Relaxed structures: amorphous Si62Al22B16 oxynitride with 34% N

A learned potential made each cell by melting and quenching, and DFT then relaxed it at 0 K.

A cell of the glass, with its volume free (Al9B6N21O41Si25), relaxed in r2SCAN+rVV10:
102
Lattice="10.6663 0 0 0 10.6663 0 0 0 10.6663" pbc="T T T"
N 0.216 8.122 0.007
N 8.1 6.848 0.102
N 5.028 7.336 0.173
O 2.81 8.556 0.218
N 6.802 9.489 0.336
O 0.831 2.363 0.447
N 10.254 5.358 0.573
O 5.658 1.022 0.689
Si 2.452 2.149 0.682
Al 10.206 9.653 0.743
O 7.773 3.989 0.777
Si 1.656 7.556 0.906
Si 8.469 5.402 1.048
O 2.75 6.298 1.073
O 2.576 0.663 1.3
Si 4.32 6.54 1.562
O 2.827 3.24 1.817
B 5.899 1.223 2.038
O 4.931 5.148 2.044
Si 7.29 9.572 1.98
O 8.932 9.619 1.989
O 0.533 9.96 2.231
O 0.814 7.171 2.287
Si 10.646 5.73 2.36
O 6.701 0.26 2.648
N 8.931 6.048 2.555
Si 1.849 0.23 2.678
O 5.443 2.289 2.678
Al 4.396 3.639 2.735
O 4.463 7.641 2.85
N 6.857 8.221 2.944
Al 1.761 3.27 3.412
B 5.485 8.293 3.402
O 2.95 9.918 3.366
N 1.211 1.511 3.545
N 0.566 4.662 3.509
Si 8.133 7.174 3.558
Si 10.049 9.614 3.671
O 9.269 8.23 4.057
N 3.396 3.534 4.322
N 9.65 0.444 4.387
O 2.52 6.294 4.42
O 0.768 9.202 4.534
O 5.198 9.254 4.53
B 0.223 1.18 4.569
N 7.517 6.169 4.718
Si 3.615 9.99 4.817
O 4.94 5.339 5.026
Si 3.329 5.087 5.121
O 4.044 0.796 5.202
Al 1.006 5.604 5.161
O 8.512 3.046 5.286
O 6.802 0.768 5.402
Al 8.415 4.699 5.516
Al 8.436 1.358 5.568
Si 6.184 6.073 5.669
Al 3.973 2.436 5.806
Si 6.176 10.068 5.825
O 0.566 1.545 5.875
Si 1.201 8.842 6.027
O 10.021 5.329 6.077
N 2.882 9.163 6.137
O 7.382 9.117 6.28
N 2.207 4.862 6.407
O 0.735 7.295 6.393
O 5.444 7.277 6.475
O 5.366 3.085 6.664
O 6.992 5.051 6.758
O 8.837 7.399 7.006
O 0.443 9.787 7.096
O 5.187 9.978 7.094
Si 0.095 0.724 7.206
Si 10.146 6.539 7.196
N 2.86 2.609 7.251
N 9.091 0.949 7.423
B 2.138 3.852 7.428
Si 3.729 9.481 7.633
Si 5.903 4.156 7.697
Si 7.775 8.376 7.661
Si 5.151 7.024 8.076
O 4.912 5.411 8.191
O 3.209 0.064 8.478
Si 2.623 1.583 8.525
N 0.921 1.287 8.598
O 1.377 4.018 8.605
N 6.6 7.7 8.676
N 3.919 8.103 8.674
N 10.185 6.092 8.789
O 8.548 9.317 8.759
Si 8.561 0.263 8.851
O 6.73 3.685 8.938
Al 0.043 4.51 9.539
O 9.562 2.995 9.628
N 7.378 1.044 9.746
Si 10.655 1.771 9.873
O 3.185 2.213 9.94
Al 7.714 2.899 10.044
B 3.899 8.05 10.147
O 9.822 0.355 10.244
Si 9.817 6.866 10.253
Si 6.682 7.833 10.383
B 6.561 0.265 10.613

A cell of the glass, with its volume free (Al8B6N20O39Si24), relaxed in r2SCAN+rVV10:
97
Lattice="10.8072 0 0 0 10.8072 0 0 0 10.8072" pbc="T T T"
O 5.619 3.09 0.176
O 8.643 8.004 0.322
Al 7.047 4.244 0.549
O 10.605 3.589 0.636
Al 6.158 1.466 0.943
O 4.321 6.938 0.994
Al 2.68 1.528 1.178
N 2.193 10.479 1.196
N 4.56 0.528 1.265
Al 9.534 8.085 1.773
Si 0.138 3.018 2.14
O 0.128 7.054 2.132
O 1.664 2.509 2.161
Si 3.576 10.282 2.242
O 7.033 1.691 2.394
N 6.832 4.178 2.367
O 9.566 9.702 2.409
O 10.049 1.652 2.547
Al 4.634 7.152 2.666
O 8.67 6.656 2.77
O 6.316 7.511 2.886
B 6.683 2.863 2.991
Si 10.233 5.978 3.116
N 3.951 8.854 3.063
Si 10.074 0.175 3.22
N 10.549 4.3 3.181
O 4.507 5.549 3.399
O 3.276 0.585 3.456
Si 5.867 4.739 3.679
O 0.762 10.681 3.78
Si 7.453 7.018 3.865
N 5.863 3.058 4.211
Si 2.101 0.261 4.531
O 8.014 8.301 4.686
Si 4.065 9.061 4.728
N 9.192 0.159 4.776
N 6.85 5.708 4.829
N 10.158 6.182 4.805
Al 10.381 4.307 5.024
O 2.675 9.735 5.312
O 5.403 9.727 5.346
O 4.027 7.555 5.394
O 1.889 1.496 5.544
Si 8.765 9.453 5.492
Si 5.66 2.578 5.816
N 9.3 2.954 5.814
Si 9.557 1.328 5.928
Si 10.664 7.241 5.936
O 10.176 8.775 5.993
O 4.083 2.822 6.237
O 1.477 6.971 6.151
O 6.219 1.145 6.354
N 0.655 4.13 6.519
Si 6.859 5.196 6.458
Si 3.043 7.216 6.59
Si 6.184 10.361 6.616
O 6.536 3.638 6.681
O 7.76 9.898 6.687
Si 2.903 1.851 6.783
O 8.314 5.505 7.09
O 3.205 5.614 7.105
O 3.658 0.483 7.175
Si 10.353 3.122 7.256
N 10.479 1.308 7.355
Al 1.166 5.504 7.481
O 5.719 5.832 7.486
O 10.334 6.611 7.461
B 8.983 6.414 7.821
N 3.022 8.162 7.963
O 5.571 9.712 7.977
N 2.012 2.272 8.232
Si 4.405 5.196 8.184
Al 3.179 10.004 8.179
Si 0.745 1.043 8.731
O 9.943 3.685 8.746
O 8.451 7.217 8.731
N 4.153 3.727 8.928
O 1.561 5.985 9.088
N 1.597 10.445 9.123
B 2.932 2.824 9.174
Si 2.567 7.197 9.322
B 5.379 9.247 9.264
O 4.106 6.324 9.457
N 6.088 8.204 9.909
N 4.113 9.885 9.906
O 10.575 1.519 9.97
Si 7.611 7.357 10.112
Si 9.765 2.949 10.222
O 6.135 0.412 10.324
B 4.451 3.148 10.263
N 3.211 2.467 10.528
O 2.124 8.127 10.542
Si 2.307 9.757 10.521
O 8.214 3.097 10.647
N 6.751 5.901 10.588
Si 5.315 6.818 10.597
B 4.886 0.012 10.728

A cell of the glass, with its volume free (Al9B7N22O41Si25), relaxed in r2SCAN+rVV10:
104
Lattice="10.8085 0 0 0 10.8085 0 0 0 10.8085" pbc="T T T"
N 6.759 9.265 0.134
Al 5.102 8.261 0.251
Si 3.044 2.363 0.378
O 0.099 3.728 0.796
Si 0.297 2.05 0.962
O 8.057 6.758 1
Si 7.441 10.637 1.023
Si 0.943 6.795 1.081
O 9.072 10.212 1.089
O 4.297 2.96 1.185
O 1.849 1.853 1.336
O 2.478 6.277 1.413
O 6.929 2.813 1.512
O 0.541 8.266 1.55
O 4.523 7.844 1.789
N 10.502 5.855 1.929
B 10.542 4.449 1.991
O 10.208 1.502 2.203
O 6.808 0.596 2.343
Si 8.954 6.518 2.331
Si 3.764 6.581 2.446
Al 10.138 9.182 2.383
B 6.465 1.981 2.517
Si 4.617 3.796 2.543
N 5.154 5.425 2.67
O 3.057 4.13 3.002
O 8.011 5.412 3.065
N 10.235 3.711 3.168
N 8.991 8.003 3.154
B 10.197 2.244 3.338
N 5.625 2.7 3.474
O 0.162 10.09 3.546
Si 6.526 5.715 3.743
O 2.985 6.787 3.846
O 2.507 2.055 4.169
O 6.6 7.286 4.178
Si 2.762 3.625 4.495
Si 8.078 7.891 4.578
N 10.28 2.015 4.749
Si 10.561 3.73 4.833
Si 0.844 9.639 4.921
N 2.397 10.253 5.079
Si 5.778 3.314 5.159
N 1.33 4.298 5.181
N 6.635 4.807 5.202
O 7.771 9.341 5.247
Si 2.671 7.359 5.326
N 0.969 7.967 5.327
Si 2.573 1.045 5.397
O 4.121 3.724 5.394
N 8.868 6.88 5.75
O 3.97 8.228 5.681
O 10.602 10.379 6.034
O 4.074 0.941 6.067
Al 3.912 9.856 6.093
O 5.771 10.244 6.071
Si 10.715 1.16 6.16
N 6.52 2.274 6.2
O 9.625 4.138 6.192
Al 8.049 5.259 6.327
Si 10.454 7.371 6.322
B 6.955 9.516 6.33
O 1.469 1.543 6.466
N 2.825 6.161 6.572
Si 5.638 1.038 6.725
Si 1.521 5.146 6.664
O 0.22 6.018 6.951
O 10.061 1.948 7.446
Si 10.47 3.51 7.671
N 10.314 8.302 7.735
N 7.246 9.177 7.663
B 3.627 6.378 7.774
N 1.343 4.032 7.952
O 3.439 10.098 8.036
O 3.47 2.123 8.155
O 3.736 7.692 8.222
Si 8.797 8.875 8.241
O 7.515 4.934 8.29
N 5.632 0.674 8.412
N 4.173 5.254 8.466
Al 3.117 3.733 8.575
Si 4.008 0.793 8.846
B 3.687 8.899 8.798
N 9.857 4.374 8.916
O 8.803 10.405 9.062
Al 6.949 10.468 9.121
B 8.482 4.288 9.151
Al 5.82 5.173 9.209
Si 10.626 7.781 9.431
N 8.837 7.783 9.575
Al 0.666 4.644 9.831
O 5.734 3.54 9.95
O 0.317 9.228 10.001
O 6.12 6.88 10.125
O 4.006 9.121 10.076
O 8.185 3.498 10.222
O 2.38 3.565 10.243
N 0.689 6.491 10.177
Al 10.061 10.527 10.304
O 3.601 1.031 10.408
O 10.679 1.314 10.436
O 7.164 1 10.595
Si 7.558 7.654 10.607
Si 6.88 2.707 10.713

A cell of the glass, with its volume free (Al9B6N21O41Si25), relaxed in r2SCAN+rVV10:
102
Lattice="10.5979 0 0 0 10.5979 0 0 0 10.5979" pbc="T T T"
N 3.689 7.663 0.038
N 7.202 10.2 0.077
N 3.723 5.022 0.735
Si 4.774 6.365 0.671
Al 2.215 6.004 0.797
N 8.58 5.726 0.93
Si 3.504 9.213 0.856
O 5.372 2.597 1.122
Si 8.806 7.41 1.126
N 1.766 9.259 1.105
Si 6.88 2.999 1.232
N 2.592 2.208 1.258
N 0.077 1.629 1.475
O 8.006 1.919 1.515
Al 3.942 3.464 1.717
Si 7.483 9.805 1.734
O 10.182 7.79 1.903
N 7.443 8.107 1.896
B 1.373 2.133 1.997
O 7.161 4.138 2.342
N 5.212 6.833 2.289
Si 8.57 4.951 2.428
N 2.056 6.789 2.411
Si 1.086 8.165 2.351
O 4.016 9.416 2.419
O 8.875 10.359 2.391
Si 9.215 1.357 2.471
O 9.993 4.177 2.537
O 6.315 10.555 2.497
B 6.36 7.553 2.751
O 1.351 2.688 3.272
Al 3.643 6.827 3.325
Si 4.938 10.488 3.275
O 4.403 1.374 3.378
O 4.232 3.875 3.424
O 8.564 5.989 3.622
O 1.159 9.046 3.7
Si 10.506 3.241 3.798
N 9.256 2.119 4.023
O 6.374 7.896 4.112
Si 4.807 2.657 4.33
O 6.347 2.632 4.751
O 5.315 9.934 4.761
O 2.708 0.065 4.883
N 3.355 7.809 4.872
Si 2.226 9.105 4.913
O 0.083 4.314 5.049
Al 9.607 5.847 4.975
B 5.821 8.702 5.029
O 0.269 6.969 5.232
Al 7.876 2.274 5.511
O 3.902 2.341 5.683
Si 2.654 1.339 5.891
O 1.308 2.213 5.94
N 4.6 5.593 5.951
O 9.388 9.041 5.968
O 8.082 0.689 6.179
O 8.516 5.767 6.292
Si 4.104 7.157 6.27
Si 0.045 8.08 6.338
O 1.411 9.028 6.347
N 5.58 8.21 6.422
Al 1.018 3.799 6.578
B 4.702 4.733 6.91
Si 9.072 10.314 6.909
N 7.969 3.24 7.201
O 2.724 0.584 7.379
Si 8.77 4.681 7.426
O 10.552 0.268 7.46
B 5.634 8.9 7.552
O 3.318 7.349 7.662
N 10.449 4.62 7.767
O 10.511 7.58 7.831
O 4.747 3.907 7.918
N 2.286 3.995 8.006
Si 1.404 0.008 8.073
O 8.362 9.831 8.296
B 3.515 3.434 8.454
O 5.553 9.471 8.663
Al 7.621 2.426 8.795
O 8.386 5.566 8.875
O 6.23 1.383 9.021
Si 1.017 4.547 8.999
O 1.604 9.19 9.039
Al 2.46 7.504 9.119
Al 9.94 6.703 9.154
O 3.659 2.446 9.369
N 9.092 1.565 9.588
N 1.366 0.885 9.745
Si 8.62 10.512 9.744
Si 5.755 0.089 9.834
N 1.185 6.142 9.798
O 0.483 3.509 10.157
O 8.975 7.735 10.153
O 7.292 3.683 10.279
Si 7.521 5.346 10.265
O 6.1 6.106 10.3
Si 3.014 1.425 10.43
Si 10.544 1.984 10.367
N 4.111 0.024 10.539
Si 0.922 9.926 10.464
O 9.948 9.89 10.488

A cell of the glass, with its volume free (Al9B6N21O41Si25), relaxed in r2SCAN+rVV10:
102
Lattice="10.7261 0 0 0 10.7261 0 0 0 10.7261" pbc="T T T"
Si 8.31 4.524 0.012
N 1.121 1.937 0.16
O 4.475 10.26 0.295
O 7.255 7.734 0.413
N 8.165 2.946 0.619
B 4.043 4.701 0.658
Si 0.053 0.844 0.791
O 4.085 6.03 0.873
Si 8.805 7.548 0.933
Al 2.662 6.996 1.013
N 0.644 9.902 0.981
O 8.75 5.733 1.236
O 1.428 5.862 1.423
O 3.704 3.763 1.609
Si 4.407 10.69 1.827
O 5.109 1.413 2.049
Si 1.822 9.663 2.237
O 2.849 0.204 2.274
Al 7.432 2.614 2.341
N 2.764 8.252 2.343
N 10.135 1.173 2.376
N 9.355 8.196 2.466
Si 4.62 2.876 2.587
O 0.756 3.659 2.58
O 6.05 3.592 2.789
Si 1.069 5.244 2.82
Si 8.776 5.345 2.938
O 4.992 9.575 2.937
O 8.878 3.701 2.952
Al 9.92 10.033 2.954
Si 10.313 2.695 3.103
N 10.293 5.955 3.361
B 9.907 7.362 3.547
Si 3.975 8.415 3.497
O 7.517 6.023 3.611
N 0.846 9.692 3.621
N 7.592 1.567 3.871
O 3.733 2.566 3.928
O 2.243 5.407 3.981
N 4.576 7.004 4.231
O 9.007 10.26 4.544
O 10.432 2.784 4.714
Al 6.395 6.878 4.687
B 8.429 0.779 4.766
O 9.964 7.716 4.932
Si 3.387 5.991 5.024
O 3.16 9.224 4.951
Si 1.556 9.942 5.058
O 7.146 8.297 5.223
Si 7.317 2.48 5.298
Si 3.418 3.077 5.406
O 7.288 4.118 5.493
O 1.646 0.653 5.706
N 4.271 4.539 5.7
Al 8.67 8.821 5.657
O 1.925 3.334 5.892
Si 0.348 3.615 5.935
N 8.49 1.457 6.039
O 0.13 5.237 6.111
Al 0.551 6.994 6.175
N 2.455 7.001 6.161
O 0.77 9.101 6.323
O 3.758 1.72 6.427
N 5.996 2.348 6.368
Si 5.882 4.39 6.418
O 6.099 6.109 6.455
Si 3.356 8.444 6.543
O 4.86 8.029 6.92
B 4.998 1.535 7.017
Al 2.517 0.677 7.222
Si 9.358 1.823 7.448
N 10.259 3.245 7.366
B 5.451 6.928 7.441
O 3.055 9.755 7.434
N 9.168 9.007 7.463
O 10.508 0.675 7.592
Si 10.618 9.811 7.601
O 10.39 6.73 7.876
Al 10.066 4.937 7.981
Si 6.554 2.366 8.116
N 6.123 4.04 8.106
N 5.349 1.137 8.327
O 2.301 1.642 8.624
N 8.125 1.99 8.64
Si 9.295 7.763 8.637
O 7.863 7.066 8.702
N 5.421 6.62 8.859
O 0.703 9.502 8.942
O 6.252 9.172 9.15
Si 5.631 5.007 9.401
O 9.322 4.803 9.535
Si 6.616 7.703 9.59
B 1.721 1.786 9.754
Al 5.617 10.654 9.765
O 4.399 4.229 10.122
Si 8.185 1.567 10.325
N 9.802 7.978 10.303
O 1.93 7.839 10.418
Si 0.64 8.76 10.395
O 9.496 0.625 10.515
O 6.821 5.091 10.495
O 6.866 0.748 10.671

A cell of the glass, with its volume free (Al8B7N21O41Si25), relaxed in r2SCAN+rVV10:
102
Lattice="10.5743 0 0 0 10.5743 0 0 0 10.5743" pbc="T T T"
O 2.267 2.179 0.134
O 7.803 1.092 0.169
Si 0.68 1.682 0.318
O 4.781 2.77 0.419
Si 9.062 8.273 0.698
O 10.099 2.594 0.852
Al 8.373 2.68 0.997
N 2.962 4.662 1.032
O 3.25 7.606 1.04
Si 3.363 3.031 1.184
N 0.928 0.285 1.28
Si 7.81 5.723 1.289
O 9.054 6.746 1.337
B 2.232 0.088 1.405
O 3.503 0.063 1.443
Si 7.596 0.126 1.499
N 8.84 9.616 1.737
O 6.063 10.268 1.763
O 7.973 4.168 1.922
O 6.511 6.355 2.007
B 3.831 7.582 2.292
O 7.86 1.509 2.426
Si 4.668 10.219 2.604
O 0.861 4.957 2.74
Al 10.377 10.116 2.701
N 3.051 2.78 2.8
Al 2.598 4.702 2.899
O 4.069 6.303 2.897
N 4.167 8.693 3.074
O 0.897 8.877 3.336
Si 5.69 6.098 3.41
B 8.553 1.603 3.686
O 8.358 7.833 3.695
N 9.808 0.969 3.78
Al 7.566 4.02 3.828
O 5.938 4.577 3.838
N 4.616 0.738 3.933
Si 0.039 4.928 4.121
Si 3.212 1.801 4.22
N 8.89 5.126 4.282
O 8.007 2.493 4.518
N 5.946 7.253 4.604
N 1.784 0.905 4.742
O 2.791 4.992 4.671
N 0.205 6.582 4.748
Si 9.093 6.742 4.704
Si 1.044 8.038 4.717
Si 0.302 1.782 4.82
O 6.826 9.837 4.83
N 0.577 3.455 4.92
Al 4.329 8.071 4.866
Si 7.277 8.255 4.875
O 2.63 7.497 5.163
Si 5.407 0.013 5.291
O 3.391 2.812 5.487
Si 2.015 3.691 5.918
O 4.457 9.431 5.894
Si 2.9 5.994 5.997
N 0.482 8.965 6.022
N 8.437 7.646 6.087
Al 1.269 0.017 6.314
O 5.694 0.992 6.524
O 10.366 1.281 6.466
N 1.709 5.174 6.814
N 4.334 6.163 6.765
Si 9.771 8.291 6.941
O 1.642 2.636 7.197
O 2.117 0.057 7.805
Si 9.956 2.14 7.88
O 9.375 9.545 7.926
Si 5.68 0.361 8.034
O 9.942 3.768 8.024
O 10.446 7.126 7.973
Al 0.509 5.212 8.158
Si 5.098 5.882 8.174
B 8.317 10.383 8.172
N 6.956 9.789 8.277
N 8.563 1.253 8.401
O 6.272 6.995 8.382
B 3.003 9.842 8.456
O 4.31 10.253 8.521
O 3.726 2.456 8.586
Si 2.134 2.554 8.719
N 5.753 4.395 8.898
N 6.133 1.635 9.011
O 0.613 1.723 9.168
O 1.866 4.113 9.205
Si 6.601 8.362 9.194
N 2.574 8.66 9.185
Al 0.874 7.884 9.329
B 7.524 1.767 9.373
Si 5.074 2.848 9.365
O 3.823 6.23 9.504
B 7.009 4.411 9.627
O 1.197 6.205 9.792
O 7.729 3.213 9.903
Si 3.757 7.871 10.096
O 5.245 8.457 10.131
Si 2.487 5.294 10.187
O 7.822 8.246 10.22
O 7.506 5.48 10.283
O 10.452 8.529 10.534
